Relaxed structures: amorphous SiO2/HfO2 with an oxide layer of 75% Ba and 25% Ac

Each slab has the added oxide between SiO2 below and HfO2 above. Learned potentials melted, quenched and relaxed it. DFT then relaxed only its middle, for up to 12 steps.

A slab (Ac2Ba6Hf24O105Si24), relaxed in r2SCAN:
161
Lattice="10.5 0 0 0 10.5 0 0 0 30" pbc="T T F"
O 8.064 9.692 5.256
O 6.904 7.275 5.497
O 8.141 2.042 5.697
O 1.685 6.778 5.767
O 9.667 7.594 5.771
O 1.143 9.414 5.761
O 4.306 6.373 5.893
Si 8.178 8.204 5.961
O 1.596 1.596 6.075
O 2.412 4.269 6.135
Si 8.206 0.493 6.251
Si 0.683 7.931 6.295
O 10.346 3.455 6.45
Si 2.838 5.842 6.421
Si 5.647 7.048 6.549
Si 0.858 0.258 6.643
Si 1.409 3.101 6.708
O 9.749 0.4 6.765
Si 8.802 3.103 6.774
O 8.108 4.556 6.949
O 6.993 0.261 7.346
O 5.395 8.51 7.279
O 7.948 8.412 7.582
O 6.148 6.028 7.698
O 0.767 7.976 7.925
O 2.857 6.079 8.015
Si 6.639 9.309 8.014
O 8.52 2.298 8.17
O 1.36 10.481 8.166
O 1.627 2.932 8.295
Si 7.375 5.182 8.266
Si 0.899 9.18 9.016
O 6.852 3.969 9.2
O 8.347 6.087 9.201
Si 7.654 2.601 9.505
O 6.178 9.419 9.529
Si 3.171 5.692 9.606
O 2.426 8.91 9.575
O 6.585 1.471 9.858
Si 1.927 2.865 9.89
O 4.754 5.769 9.994
O 10.217 9.547 10.025
O 2.81 4.205 10.072
O 2.724 1.515 10.42
Si 6.39 0.081 10.641
O 0.58 3.108 10.734
O 2.485 6.745 10.711
O 8.531 2.752 10.833
Si 8.421 6.289 10.812
Si 3.118 8.279 10.867
O 8.981 7.721 11.278
O 4.663 7.933 11.311
O 7.809 10.107 11.307
O 4.986 0.351 11.442
O 9.362 5.132 11.43
O 6.9 6.316 11.435
Si 5.277 6.393 11.397
Si 9.305 9.338 11.374
Si 3.362 0.601 11.643
Si 9.767 3.527 11.596
O 2.783 9.546 11.891
O 4.792 5.711 12.761
O 9.952 9.659 12.769
O 2.926 1.37 12.982
O 9.742 3.08 13.098
Ba 7.07 2.795 13.606
Ba 7.644 8.444 13.87
O 6.843 0.301 13.969
O 3.646 3.725 13.965
Si 4.526 5.095 14.302
Si 3.337 2.178 14.358
Ba 2.238 8.117 14.381
O 4.855 9.214 14.7
Ba 10.277 1.208 14.849
O 4.743 1.52 14.814
Si 5.617 0.12 14.996
O 5.89 4.653 15.018
O 3.651 6.124 15.16
O 2.248 2.018 15.504
O 8.143 2.409 15.816
O 7.505 7.026 15.991
O 0.196 7.687 16.113
O 8.691 9.89 16.136
O 5.99 0.13 16.578
O 2.794 8.663 16.755
Ac 5.224 7.91 16.955
Hf 8.821 8.095 17.075
Ac 7.446 4.657 17.233
Hf 7.881 1.022 17.284
Ba 3.097 4.158 17.367
Ba 3.304 0.565 17.782
Hf 1.325 7.881 17.756
O 9.748 1.784 17.911
O 6.746 2.56 18.082
O 4.924 5.714 18.153
O 7.239 8.613 18.222
O 1.721 6.036 18.348
O 9.293 6.242 18.375
O 10.17 9.018 18.353
O 4.794 9.279 19.038
O 1.692 2.412 19.224
O 4.581 2.204 19.343
O 7.833 0.558 19.394
O 1.87 8.995 19.474
O 7.025 5.82 19.567
Hf 10.164 2.342 19.726
O 8.494 3.542 19.949
Hf 6.558 2.244 20.063
Hf 6.864 9.28 20.081
O 3.301 4.46 20.221
Hf 5.063 5.76 20.154
Hf 8.794 5.932 20.248
Hf 1.774 5.732 20.345
Hf 10.385 9.16 20.276
O 3.316 7.017 20.537
O 8.569 8.124 20.48
Hf 3.106 2.368 20.631
Hf 3.643 9.044 20.61
O 3.072 0.431 20.784
O 0.003 0.604 20.813
O 0.375 4.247 20.781
O 5.864 0.441 20.946
O 5.747 3.966 20.925
O 0.386 7.241 20.862
O 5.653 7.719 20.905
O 1.846 2.274 22.497
O 7.102 2.27 22.506
O 1.85 5.769 22.497
O 7.101 5.764 22.502
O 1.846 9.267 22.497
O 7.095 9.273 22.504
O 4.571 2.27 22.691
O 9.822 2.274 22.702
O 4.574 5.77 22.699
O 9.823 5.773 22.694
O 4.57 9.272 22.699
O 9.816 9.27 22.689
Hf 0.432 0.52 22.977
Hf 5.686 0.522 22.989
Hf 0.437 4.024 22.983
Hf 5.688 4.019 22.985
Hf 0.436 7.523 22.979
Hf 5.684 7.521 22.985
Hf 3.098 2.269 24.081
Hf 8.35 2.271 24.092
Hf 3.098 5.769 24.085
Hf 8.351 5.77 24.087
Hf 3.095 9.27 24.084
Hf 8.35 9.269 24.086
O 1.799 0.52 24.45
O 4.24 0.524 24.51
O 7.052 0.524 24.465
O 9.494 0.516 24.505
O 1.8 4.025 24.46
O 4.243 4.016 24.505
O 7.053 4.02 24.463
O 9.496 4.025 24.51
O 1.803 7.522 24.454
O 4.244 7.519 24.51
O 7.055 7.519 24.456
O 9.497 7.522 24.507

A slab (Ac2Ba6Hf24O105Si24), relaxed in r2SCAN:
161
Lattice="10.5 0 0 0 10.5 0 0 0 30" pbc="T T F"
O 3.106 8.949 5.281
O 0.48 10.253 5.31
O 5.95 8.423 5.433
O 4.925 0.256 5.762
O 8.492 9.428 5.869
O 8.967 1.576 6.011
Si 4.584 9.181 5.959
Si 1.683 9.349 6.004
O 7.892 6.78 6.107
Si 9.61 0.079 6.189
Si 7.364 8.308 6.277
O 0.907 7.991 6.398
O 6.48 2.259 6.525
O 8.209 4.13 6.701
O 10.202 5.732 6.82
Si 8.014 2.541 6.933
Si 5.309 1.259 6.966
Si 8.597 5.654 7.051
O 3.987 2.076 7.334
O 2.145 10.183 7.316
Si 0.682 6.831 7.476
O 4.511 8.769 7.553
O 10.131 0.107 7.746
O 2.105 6.207 7.848
O 7.072 8.589 7.86
O 5.833 0.377 8.229
Si 1.116 0.447 8.309
O 1.533 2.036 8.294
O 8.243 2.182 8.505
Si 3.064 2.583 8.533
Si 5.747 9.278 8.499
O 3.358 4.165 8.6
O 8.265 6.064 8.601
O 0.012 7.313 8.881
Si 2.675 5.5 9.167
Si 9.191 6.87 9.751
O 1.18 10.273 9.777
O 8.192 10.46 9.793
Si 8.082 1.568 9.948
O 3.487 1.817 9.906
O 3.705 6.369 9.994
O 5.884 8.983 10.076
O 1.667 4.8 10.282
O 6.58 1.96 10.49
O 8.274 8.029 10.521
Ba 5.934 5.577 10.672
Si 7.368 9.384 10.664
O 9.521 5.869 10.964
O 9.093 2.119 11.092
Si 1.44 9.871 11.338
O 4.116 3.777 11.375
Si 3.357 1.973 11.525
O 2.233 8.406 11.473
Si 2.635 4.432 11.55
O 2.502 0.528 11.89
Si 6.305 1.394 11.988
O 6.989 10.351 11.992
O 2.113 2.972 12.196
O 0.137 9.743 12.254
O 4.747 1.472 12.371
Si 9.038 5.546 12.525
O 2.548 5.707 12.544
O 7.475 5.451 12.624
Si 2.816 7.338 12.553
Si 8.936 2.482 12.697
O 4.388 7.659 12.795
O 9.559 3.996 12.896
O 7.261 2.293 12.972
O 6.997 8.143 13.447
O 9.91 6.613 13.465
O 9.614 1.533 13.765
Ac 8.856 9.581 13.919
O 1.959 7.638 13.953
Si 5.588 7.636 14.02
Ba 2.818 10.222 14.433
Ba 1.186 3.414 14.625
Si 0.512 7.089 14.629
O 5.417 6.22 14.745
Ba 6.007 3.757 15.127
O 5.024 8.783 15.08
O 10.477 8.451 15.352
O 0.878 5.87 15.584
O 4.654 1.122 15.802
O 1.714 1.37 16.055
O 3.431 3.735 16.132
Ba 3.48 6.667 16.394
Hf 5.303 9.966 16.732
O 7.274 9.848 16.933
O 7.572 3.968 17.026
Hf 3.264 2.025 17.116
O 3.321 9.359 17.113
Ac 0.273 9.985 17.738
Ba 0.044 4.707 17.907
O 4.808 0.816 18.434
O 2.229 3.257 18.534
O 8.871 0.762 18.646
O 5.154 3.319 18.594
O 5.26 5.918 18.644
O 2.271 5.978 18.619
O 2.101 0.788 18.695
Hf 6.929 4.567 18.72
O 8.524 5.852 18.695
O 5.459 8.862 18.678
O 9.152 8.584 18.987
Hf 7.482 9.722 19.003
Hf 3.654 4.533 19.218
O 1.603 8.708 19.222
Hf 3.47 9.731 19.183
O 7.274 3.038 20.026
O 10.495 3.091 19.97
Hf 5.326 1.917 20.176
Hf 8.749 7.016 20.244
Hf 8.972 1.867 20.293
Hf 1.754 2.027 20.262
Hf 1.976 7.082 20.274
Hf 5.454 7.252 20.253
O 3.714 8.259 20.535
O 7.147 8.318 20.489
O 7.018 0.545 20.596
O 3.624 3.082 20.645
O 0.136 6.232 20.638
O 7.013 5.801 20.737
O 3.698 0.55 20.756
O 0.174 0.657 20.768
O 3.654 5.799 20.795
O 1.872 1.761 22.385
O 5.373 1.76 22.388
O 8.873 1.761 22.388
O 1.874 7.012 22.394
O 5.373 7.008 22.391
O 8.877 7.012 22.391
O 1.877 4.485 22.583
O 5.375 4.482 22.585
O 8.876 4.485 22.588
O 1.876 9.733 22.586
O 5.377 9.732 22.583
O 8.875 9.733 22.585
Hf 0.125 0.348 22.869
Hf 3.627 0.346 22.868
Hf 7.127 0.348 22.872
Hf 0.126 5.6 22.876
Hf 3.626 5.599 22.873
Hf 7.126 5.597 22.873
Hf 1.876 3.01 23.971
Hf 5.375 3.01 23.974
Hf 8.876 3.01 23.974
Hf 1.875 8.262 23.979
Hf 5.375 8.261 23.975
Hf 8.875 8.261 23.976
O 0.125 1.715 24.341
O 3.625 1.714 24.339
O 7.126 1.714 24.346
O 0.124 6.966 24.349
O 3.627 6.965 24.347
O 7.126 6.965 24.344
O 0.128 4.155 24.398
O 3.625 4.156 24.399
O 7.124 4.155 24.4
O 0.125 9.409 24.398
O 3.627 9.407 24.399
O 7.124 9.406 24.399

A slab (Ac2Ba6Hf24O105Si24), relaxed in r2SCAN:
161
Lattice="10.5 0 0 0 10.5 0 0 0 30" pbc="T T F"
O 5.563 3.87 5.429
O 8.309 4.967 5.443
O 2.836 3.386 5.663
O 0.028 6.51 5.702
O 0.514 9.245 5.818
O 0.252 3.848 5.926
O 1.137 1.319 6.121
Si 7.028 4.199 6.131
Si 9.777 5.136 6.165
O 6.629 0.207 6.323
O 9.182 0.542 6.342
O 7.637 2.713 6.339
Si 4.324 3.213 6.305
O 4.456 1.588 6.434
Si 1.472 2.885 6.399
Si 0.607 7.782 6.533
O 4.326 9.26 6.482
Si 0.201 0.11 6.654
Si 7.81 1.194 6.839
Si 5.103 0.162 6.875
O 2.194 7.564 6.851
O 6.644 5.121 7.426
Si 3.623 8.075 7.421
O 4.559 6.758 7.635
O 4.365 4.037 7.728
O 9.522 5.233 7.752
O 10.154 7.907 7.856
O 1.792 2.909 7.991
Si 5.218 5.362 8.194
O 0.399 10.289 8.275
O 7.838 1.337 8.441
O 5.194 0.178 8.483
O 3.38 8.829 8.847
Si 10.381 8.952 9.088
Si 2.727 3.439 9.2
Si 9.327 5.097 9.337
O 3.112 4.981 9.485
O 8.974 3.521 9.639
Si 4.399 9.801 9.646
Si 7.873 2.321 9.713
O 3.892 2.386 9.744
O 5.645 5.589 9.749
O 8.98 9.393 9.766
O 6.407 2.953 9.969
O 0.165 5.658 10.042
O 8.156 6.016 9.966
O 0.768 8.258 10.245
O 5.673 8.998 10.217
O 1.731 3.483 10.532
Si 6.81 5.846 10.844
O 8.4 1.3 10.883
Si 5.019 2.843 10.874
Si 0.815 6.81 11.018
O 3.588 10.303 10.995
Si 8.814 10.214 11.142
Si 2.654 4.779 11.228
O 2.354 6.405 11.294
O 4.208 4.162 11.587
O 6.544 7.184 11.736
Si 6.226 8.748 11.687
Ba 1.175 1.625 12.027
O 7.008 4.721 12.012
O 7.567 9.59 11.977
O 10.043 10.227 12.129
O 5.401 2.014 12.165
O 0.052 6.691 12.439
Si 3.657 10.046 12.672
O 1.966 4.417 12.799
O 5.196 9.3 12.836
O 2.75 8.887 13.331
O 3.308 0.934 13.426
Ba 7.612 1.441 13.516
O 10.053 2.953 13.568
Hf 10.473 4.856 13.571
Si 7.085 5.006 13.668
O 8.572 5.529 13.978
Ac 4.167 3.461 14.074
O 5.799 5.88 14.057
Ba 0.139 8.72 14.194
O 6.754 3.62 14.486
Ac 4.511 7.653 14.896
O 8.985 10.417 15.245
O 0.515 5.035 15.433
O 6.152 0.534 15.624
O 3.46 5.517 15.667
Ba 0.15 2.109 16.138
O 4.27 2.518 16.319
O 6.633 8.288 16.288
O 1.663 7.683 16.377
O 3.669 9.342 16.622
O 1.266 10.421 16.635
Hf 1.873 5.618 16.71
Hf 7.727 10.348 16.69
Hf 4.563 0.703 16.855
Si 2.087 9.116 17.046
Ba 6.641 3.61 17.102
O 8.486 1.598 17.463
O 1.759 3.796 17.651
Hf 6.998 7.293 17.919
O 8.418 5.735 18.026
O 6.098 0.493 18.205
O 5.629 5.787 18.182
O 8.467 8.937 18.151
O 1.91 8.928 18.7
O 3.646 0.73 18.76
O 1.812 6.024 18.849
O 5.506 8.244 19.068
Hf 1.86 3.993 19.577
O 1.202 2.063 19.685
Hf 2.01 0.291 19.843
Hf 5.335 10.029 19.775
Ba 8.969 1.928 19.965
Hf 8.835 5.584 19.959
Hf 8.889 8.736 20.045
Hf 5.123 6.036 20.094
O 7.545 7.176 20.087
O 10.216 7.185 20.209
Hf 1.777 7.49 20.157
O 0.002 4.379 20.436
O 3.72 4.443 20.398
O 7.236 4.458 20.503
O 0.146 9.819 20.482
O 3.623 7.117 20.569
O 7.257 9.907 20.56
O 3.506 9.702 20.661
O 1.877 0.579 22.168
O 5.381 0.576 22.167
O 8.88 0.58 22.168
O 1.886 5.829 22.181
O 5.385 5.828 22.181
O 8.887 5.833 22.188
O 1.881 3.302 22.373
O 5.384 3.301 22.37
O 8.883 3.305 22.376
O 1.885 8.549 22.365
O 5.383 8.547 22.366
O 8.884 8.552 22.374
Hf 0.135 9.667 22.65
Hf 3.634 9.665 22.648
Hf 0.134 4.42 22.669
Hf 3.633 4.417 22.662
Hf 7.133 4.42 22.667
Hf 7.132 9.665 22.652
Hf 1.88 1.827 23.756
Hf 5.381 1.827 23.755
Hf 8.88 1.827 23.757
Hf 1.887 7.083 23.763
Hf 5.384 7.081 23.764
Hf 8.886 7.084 23.77
O 0.129 0.532 24.125
O 3.631 0.534 24.119
O 7.13 0.533 24.124
O 0.141 5.787 24.145
O 3.636 5.786 24.136
O 7.134 5.786 24.142
O 0.131 2.974 24.191
O 3.631 2.975 24.185
O 7.13 2.974 24.189
O 0.138 8.23 24.183
O 3.635 8.231 24.184
O 7.132 8.229 24.185

A slab (Ac2Ba6Hf24O105Si24), relaxed in r2SCAN:
161
Lattice="10.5 0 0 0 10.5 0 0 0 30" pbc="T T F"
O 8.124 0.929 5.481
O 7.974 6.078 5.625
O 9.106 3.44 5.681
O 7.489 8.835 5.698
O 5.513 0.102 5.794
O 0.269 1.223 5.753
Si 9.298 1.867 6.119
Si 7.098 10.354 6.143
O 2.879 0.58 6.293
O 4.642 2.486 6.386
Si 8.251 4.642 6.403
O 5.643 7.14 6.418
Si 7.268 7.373 6.378
O 6.774 4.021 6.603
O 4.247 4.987 6.64
O 1.047 9.253 6.558
Si 1.318 0.357 6.673
Si 4.408 0.924 6.677
O 2.831 7.26 6.737
Si 5.257 3.793 7.072
Si 4.265 6.544 7.06
Si 1.547 7.996 7.464
O 9.171 1.807 7.739
O 0.276 7.023 7.746
O 7.22 0.104 7.755
O 9.016 5.047 7.793
O 8.074 7.434 7.812
O 1.049 0.831 8.21
O 4.71 0.629 8.267
Si 9.333 6.546 8.367
O 5.75 8.758 8.571
O 5.366 3.629 8.685
O 4.401 6.579 8.682
Si 6.03 10.327 8.808
Si 10.263 1.562 8.892
O 2.059 8.61 8.871
O 0.195 3.134 9.24
O 2.837 3.448 9.245
Si 5.168 7.672 9.66
Si 4.288 3.622 9.981
O 9.312 6.387 9.963
O 6.419 0.5 10.18
O 9.623 0.956 10.249
Si 1.538 3.224 10.176
Ba 7.822 3.392 10.15
Si 2.403 8.315 10.428
O 4.008 8.264 10.604
O 4.686 4.923 10.742
O 1.74 6.89 10.748
O 6.386 7.543 10.752
O 1.439 1.789 10.936
O 4.238 2.361 11.078
O 1.593 4.348 11.301
O 1.964 9.44 11.471
Si 10.461 1.462 11.63
Si 8.989 6.233 11.598
Si 6.578 0.618 11.803
O 7.886 5.13 11.873
Si 1.439 5.831 11.936
O 7.173 2.018 12.176
O 8.574 7.681 12.174
Si 7.039 8.228 12.15
O 7.459 9.82 12.152
O 9.87 2.757 12.282
O 10.383 5.942 12.357
O 5.131 0.393 12.513
Si 4.129 1.656 12.553
O 0.219 0.277 12.704
Ba 5.063 5.773 12.908
Si 1.723 10.123 12.924
O 2.734 0.966 13.098
O 2.345 5.963 13.224
O 6.199 7.941 13.444
O 4.565 2.772 13.664
Ba 8.146 3.442 14.198
O 1.722 9.213 14.21
Ba 1.18 3.063 14.54
Ba 8.79 9.479 14.788
O 7.62 5.817 15.07
O 4.036 4.838 15.169
Si 4.575 3.317 15.254
O 9.714 1.385 15.391
O 10.307 5.057 15.515
Ac 1.784 6.788 15.504
O 6.048 3.235 15.933
O 3.435 2.474 16.017
O 3.737 7.855 16.058
Ac 5.613 6.471 16.33
Hf 8.999 6.156 16.42
O 10.175 7.941 16.376
Ba 3.277 10.244 16.39
O 7.41 8.111 16.719
O 1.175 2.604 17.149
Hf 10.074 1.484 17.316
O 8.287 2.346 17.802
O 7.732 5.14 17.834
O 2.078 5.162 17.807
Hf 2.966 3.318 17.935
O 0.859 10.313 17.879
Hf 6.544 3.291 18.113
O 4.852 4.699 18.079
O 5.287 10.107 18.078
O 8.619 10.213 18.142
O 4.8 2.212 18.208
O 10.02 6.337 18.335
Hf 10.181 8.538 18.487
Hf 6.857 8.901 18.463
O 5.584 7.342 18.862
O 1.383 7.786 19.233
O 2.655 2.074 19.449
O 8.385 7.806 19.435
O 10.214 1.774 19.503
Hf 1.292 5.852 19.515
Hf 4.908 0.788 19.66
Hf 8.493 5.824 19.659
Hf 1.392 0.552 19.795
Hf 8.385 0.978 19.783
O 6.687 2.091 19.81
Hf 4.928 5.76 19.768
O 6.663 4.809 20.171
O 3.109 4.963 20.207
O 3.221 10.136 20.202
O 6.703 10.071 20.231
O 10.143 4.83 20.273
O 10.179 9.818 20.257
O 1.411 0.714 21.878
O 4.91 0.721 21.875
O 8.411 0.721 21.877
O 1.414 5.963 21.882
O 4.911 5.972 21.879
O 8.41 5.973 21.882
O 1.413 3.438 22.072
O 4.912 3.446 22.075
O 8.415 3.447 22.07
O 1.411 8.688 22.063
O 4.912 8.694 22.077
O 8.41 8.694 22.075
Hf 3.161 4.559 22.364
Hf 6.663 4.563 22.36
Hf 10.165 4.561 22.363
Hf 3.16 9.808 22.356
Hf 6.661 9.811 22.362
Hf 10.162 9.81 22.357
Hf 1.411 1.97 23.463
Hf 4.91 1.973 23.46
Hf 8.412 1.977 23.459
Hf 1.411 7.225 23.461
Hf 4.911 7.223 23.466
Hf 8.411 7.226 23.466
O 3.16 0.678 23.828
O 6.658 0.683 23.831
O 10.16 0.68 23.83
O 3.164 5.93 23.836
O 6.659 5.932 23.834
O 10.162 5.932 23.835
O 3.159 3.12 23.893
O 6.664 3.123 23.885
O 10.162 3.122 23.89
O 3.156 8.373 23.887
O 6.662 8.374 23.894
O 10.165 8.375 23.886

A slab (Ac2Ba6Hf24O105Si24), relaxed in r2SCAN:
161
Lattice="10.5 0 0 0 10.5 0 0 0 30" pbc="T T F"
O 7.371 4.934 5.416
O 4.651 5.591 5.388
O 2.756 3.813 5.624
O 6.246 7.569 5.602
O 1.428 1.684 5.663
O 9.384 2.866 5.657
O 9.777 0.232 5.927
Si 6.162 5.963 5.905
O 4.251 1.66 6.09
Si 10.389 1.69 6.231
Si 8.045 3.649 6.244
Si 3.29 5.213 6.206
O 2.093 6.323 6.218
O 6.211 10.37 6.228
Si 2.782 2.344 6.312
O 6.855 2.518 6.267
O 8.3 8.687 6.376
Si 6.706 8.83 6.548
O 0.492 8.458 6.566
Si 5.757 1.38 6.703
Si 9.676 9.382 6.811
Si 1.117 7.121 7.257
O 6.214 5.723 7.51
O 8.59 4.231 7.684
O 3.717 4.89 7.736
O 10.267 6.33 7.743
O 10.495 1.789 7.863
O 2.528 2.356 7.93
O 6.161 8.542 8.045
O 5.701 1.542 8.316
O 9.468 9.701 8.382
O 0.676 4.146 8.548
Si 9.78 4.975 8.509
Si 5.046 5.304 8.542
O 2.06 7.514 8.528
Si 1.121 2.605 8.704
O 3.983 9.188 9.116
O 5.518 4.013 9.421
O 4.76 6.633 9.433
Si 5.346 8.255 9.413
O 1.326 9.995 9.402
Si 2.457 8.848 9.474
Si 5.618 2.391 9.65
Si 10.202 9.708 9.806
O 9.465 5.314 10.077
O 1.258 2.255 10.289
O 6.92 1.859 10.401
O 9.391 0.445 10.516
O 4.318 1.989 10.513
O 10.105 8.376 10.605
O 6.196 8.505 10.694
Ba 2.006 5.818 10.796
O 9.076 2.945 10.892
Si 8.359 1.53 11.042
O 2.571 8.337 11.033
Si 9.441 4.398 11.479
Si 1.08 2.505 11.945
Si 3.836 1.646 12.001
O 0.495 4.07 11.977
Ba 8.205 7.594 12.03
O 3.134 0.207 12.107
O 2.697 2.747 12.418
Si 2.923 9.131 12.431
O 7.909 1.093 12.541
O 0.524 6.636 12.521
O 8.473 4.981 12.569
O 4.321 8.536 12.941
O 0.323 1.63 13.003
O 5.142 1.753 12.994
Si 6.59 1.149 13.474
O 1.728 8.871 13.458
Si 0.804 7.519 13.806
O 6.375 10.066 13.82
Si 5.363 8.785 14.171
O 6.248 7.469 14.403
O 9.892 8.161 14.419
O 7.076 1.924 14.794
O 1.57 6.628 14.947
Ba 8.318 4.302 15.065
Ac 9.137 10.364 15.207
Ba 1.823 4.099 15.481
O 4.529 9.17 15.496
Ba 5.136 1.017 16.299
Ac 5.018 6.816 16.524
O 6.956 5.321 16.845
O 7.239 10.107 16.82
O 10.302 4.451 16.873
O 3.753 4.676 16.916
Ba 0.039 7.231 16.88
O 0.074 9.91 16.876
O 5.085 8.469 18.513
O 1.804 3.323 18.57
O 1.921 8.528 18.635
O 8.884 8.638 18.634
O 8.944 0.668 18.748
O 1.742 5.851 18.707
O 8.956 5.992 18.739
O 5.218 0.501 18.751
O 1.964 0.572 18.75
Hf 7.109 4.846 18.754
O 5.23 5.869 18.82
Hf 7.273 9.908 18.772
Hf 0.018 4.496 18.915
Hf 3.441 4.6 18.908
Hf 0.178 9.889 18.883
O 5.846 3.269 19.003
O 8.583 3.461 19.095
Hf 3.535 9.696 19.182
Hf 5.255 1.861 20.245
Hf 1.87 1.999 20.187
Hf 8.848 7.308 20.248
Hf 8.998 1.908 20.288
O 3.606 3.092 20.324
Hf 1.792 7.181 20.27
Hf 5.321 7.267 20.268
O 7.024 8.446 20.313
O 0.162 3.106 20.445
O 0.113 8.398 20.4
O 7.115 0.895 20.621
O 0.141 0.613 20.68
O 3.586 0.585 20.748
O 3.511 5.849 20.683
O 0.093 5.857 20.717
O 7.087 5.869 20.655
O 3.572 8.385 20.65
O 1.841 1.787 22.38
O 5.336 1.785 22.374
O 8.845 1.788 22.372
O 1.841 7.035 22.376
O 5.339 7.036 22.376
O 8.842 7.039 22.374
O 1.839 4.513 22.57
O 5.337 4.514 22.565
O 8.838 4.516 22.567
O 1.842 9.762 22.568
O 5.338 9.764 22.572
O 8.841 9.768 22.568
Hf 0.092 0.384 22.861
Hf 3.589 0.383 22.865
Hf 7.089 0.381 22.859
Hf 0.088 5.633 22.86
Hf 3.588 5.634 22.861
Hf 7.088 5.633 22.86
Hf 1.839 3.049 23.962
Hf 5.337 3.048 23.955
Hf 8.839 3.047 23.955
Hf 1.839 8.298 23.959
Hf 5.339 8.297 23.96
Hf 8.84 8.3 23.956
O 0.089 1.758 24.331
O 3.59 1.759 24.334
O 7.09 1.758 24.325
O 0.09 7.01 24.328
O 3.589 7.008 24.331
O 7.091 7.009 24.328
O 0.087 4.199 24.385
O 3.589 4.2 24.387
O 7.086 4.198 24.381
O 3.588 9.45 24.392
O 7.089 9.449 24.385
O 0.09 9.451 24.386

A slab (Ac2Ba6Hf24O105Si24), relaxed in r2SCAN:
161
Lattice="10.5 0 0 0 10.5 0 0 0 30" pbc="T T F"
O 0.847 8.879 5.473
O 0.932 1.259 5.689
O 0.265 6.257 5.8
O 2.784 7.264 5.815
Si 1.23 7.497 6.243
Si 0.783 10.255 6.324
O 1.045 3.868 6.394
O 5.348 8.243 6.425
O 8.918 4.305 6.462
O 4.71 5.647 6.553
Si 10.377 4.962 6.707
Si 4.135 7.156 6.672
Si 1.398 2.364 6.818
O 9.794 10.191 6.92
O 8.168 1.87 7.044
O 2.973 2.084 7.119
O 4.761 0.127 7.209
O 6.418 3.913 7.24
O 2.071 10.156 7.342
Si 7.937 3.423 7.417
O 7.31 9.97 7.425
Si 5.804 9.42 7.493
Si 8.584 0.428 7.667
Si 3.33 0.616 7.749
Si 5.347 4.935 7.869
O 1.03 7.616 7.873
O 0.608 2.029 8.199
O 3.703 7.353 8.231
O 10.328 5.417 8.269
O 4.253 4.157 8.778
O 5.888 6.121 8.891
O 8.192 3.64 8.99
Si 0.256 6.779 9.038
O 5.713 8.797 8.997
O 9.165 0.664 9.189
Si 4.938 7.411 9.287
O 3.46 0.611 9.356
Si 10.465 1.621 9.621
O 9.624 7.405 9.99
O 1.512 6.468 10.078
O 2.072 3.419 10.24
Si 3.598 3.769 10.322
O 2.029 8.948 10.393
Si 2.422 0.011 10.464
O 0.982 0.731 10.482
O 9.847 2.724 10.641
Si 8.486 3.685 10.569
O 4.169 7.495 10.652
Si 2.532 7.479 10.841
O 4.41 2.524 11.113
O 8.984 5.148 11.088
O 7.315 3.162 11.448
Si 9.267 6.692 11.425
Ba 6.867 0.71 11.465
O 3.765 4.978 11.48
O 3.228 0.182 11.83
O 8.078 7.606 12.022
Si 3.879 1.632 12.427
O 2.574 7.134 12.415
Ba 1.021 3.813 12.587
O 10.409 6.647 12.589
Si 3.664 5.936 12.835
O 5.179 6.547 13.024
O 8.882 9.903 13.02
O 5.182 1.111 13.193
O 2.706 2.21 13.341
Si 8.175 8.489 13.393
O 7.744 1.619 13.832
O 6.64 8.656 13.864
Si 8.988 0.716 14.144
Ba 6.218 3.714 14.064
Ba 1.827 10.11 14.108
O 10.429 1.371 14.193
O 3.131 5.257 14.15
Si 10.403 6.79 14.263
Si 5.667 7.358 14.364
O 9.002 7.672 14.515
O 1.099 7.654 14.833
O 10.085 5.387 14.993
O 4.466 8.124 15.105
O 6.523 6.282 15.222
O 8.745 10.357 15.505
O 4.543 2.518 15.559
Ba 5.58 0.134 15.74
Ba 0.064 3.093 16.365
Ac 2.785 7.163 16.526
O 8.005 3.704 16.634
O 2.565 9.682 16.563
Ac 8.334 6.152 16.77
Hf 3.938 3.119 17.243
O 2.383 4.485 17.407
Hf 9.007 10.004 17.398
O 7.573 8.636 17.502
O 10.442 8.625 17.727
O 5.375 4.418 17.797
O 0.181 0.864 18.006
O 8.142 1.194 18.059
O 2.909 1.59 18.127
O 5.493 1.761 18.086
Hf 7.215 2.997 18.308
O 10.394 4.994 18.308
Hf 1.979 10.297 18.321
O 5.13 8.27 18.397
O 2.147 8.246 18.941
O 7.454 4.996 19.027
Hf 1.917 4.712 19.379
Hf 7.051 8.48 19.453
O 3.515 6.101 19.602
O 8.773 7.099 19.616
O 8.845 9.776 19.615
O 3.625 3.469 19.685
Hf 5.263 4.957 19.724
Hf 0.018 8.236 19.7
Hf 9.725 1.228 19.782
Hf 4.484 1.504 19.791
O 8.772 3.001 19.764
O 3.489 10.235 19.815
Hf 9.302 5.016 19.922
Hf 3.971 8.195 19.906
O 6.045 3.061 20.281
O 0.823 3.252 20.277
O 0.761 6.366 20.316
O 5.997 6.832 20.337
O 6.108 10.037 20.31
O 0.76 10.166 20.258
O 4.794 1.373 21.918
O 10.041 1.372 21.914
O 4.789 4.865 21.92
O 10.038 4.865 21.922
O 4.792 8.364 21.921
O 10.041 8.362 21.92
O 2.067 1.368 22.115
O 7.318 1.367 22.11
O 2.064 4.867 22.123
O 7.316 4.866 22.117
O 2.067 8.364 22.118
O 7.317 8.365 22.115
Hf 0.951 3.116 22.407
Hf 6.201 3.116 22.403
Hf 0.952 6.616 22.41
Hf 6.202 6.614 22.404
Hf 0.955 10.117 22.401
Hf 6.205 10.117 22.404
Hf 3.539 1.367 23.502
Hf 8.789 1.367 23.499
Hf 3.538 4.865 23.507
Hf 8.787 4.865 23.505
Hf 3.538 8.365 23.505
Hf 8.787 8.365 23.503
O 2.389 3.115 23.934
O 4.83 3.116 23.876
O 7.639 3.115 23.928
O 10.08 3.115 23.879
O 2.389 6.618 23.938
O 4.829 6.615 23.875
O 7.639 6.617 23.931
O 10.079 6.616 23.88
O 2.392 10.117 23.928
O 4.832 10.118 23.874
O 7.641 10.118 23.928
O 10.081 10.119 23.869
